Relaxed structures: F-43m InSb(110) on I-42d CuInTe2(110)

2 cells of InSb(110) on 1 of CuInTe2(110), with [1-1-2] along [1-11]; the film is strained by −4.9% and −5.0% in the plane and +4.3% along its normal. The learned potential PET-MAD placed the film on the substrate, for up to three pairs of terminations. DFT then relaxed up to 6 Å on each side of the interface, with the rest of the substrate held and the rest of the film rigid, and the same atoms of each slab alone.

The strained slab of F-43m InSb(110) alone (20 In and 20 Sb atoms), relaxed in r2SCAN+rVV10:
40
Lattice="7.5997 0 0 -2.5272 7.1672 0 0 0 35.84" pbc="T T F"
Sb 3.632 2.801 6.774
Sb -1.431 6.385 6.774
In 3.545 0.174 7.626
In 6.081 3.758 7.626
In 2.752 3.423 9.402
In -2.312 7.007 9.402
Sb 0.099 2.611 9.563
Sb 2.635 6.195 9.563
Sb 3.841 2.649 11.903
In -1.134 3.481 11.903
Sb -1.222 6.233 11.903
In 1.403 7.064 11.903
Sb 0.042 2.649 14.31
In 2.666 3.481 14.31
Sb 2.578 6.233 14.31
In -2.397 7.064 14.31
Sb 3.841 2.649 16.718
In -1.134 3.481 16.718
Sb -1.222 6.233 16.718
In 1.403 7.064 16.718
Sb 0.042 2.649 19.125
In 2.666 3.481 19.125
Sb 2.578 6.233 19.125
In -2.397 7.064 19.125
Sb 3.841 2.649 21.532
In -1.134 3.481 21.532
Sb -1.222 6.233 21.532
In 1.403 7.064 21.532
Sb 0.042 2.649 23.939
In 2.666 3.481 23.939
Sb 2.578 6.233 23.939
In -2.397 7.064 23.939
Sb 3.875 2.614 26.287
Sb -1.188 6.198 26.287
In -1.076 3.428 26.423
In 1.46 7.012 26.423
In 7.314 0.179 28.203
In 2.25 3.763 28.203
Sb -0.186 2.798 29.062
Sb 2.35 6.382 29.062
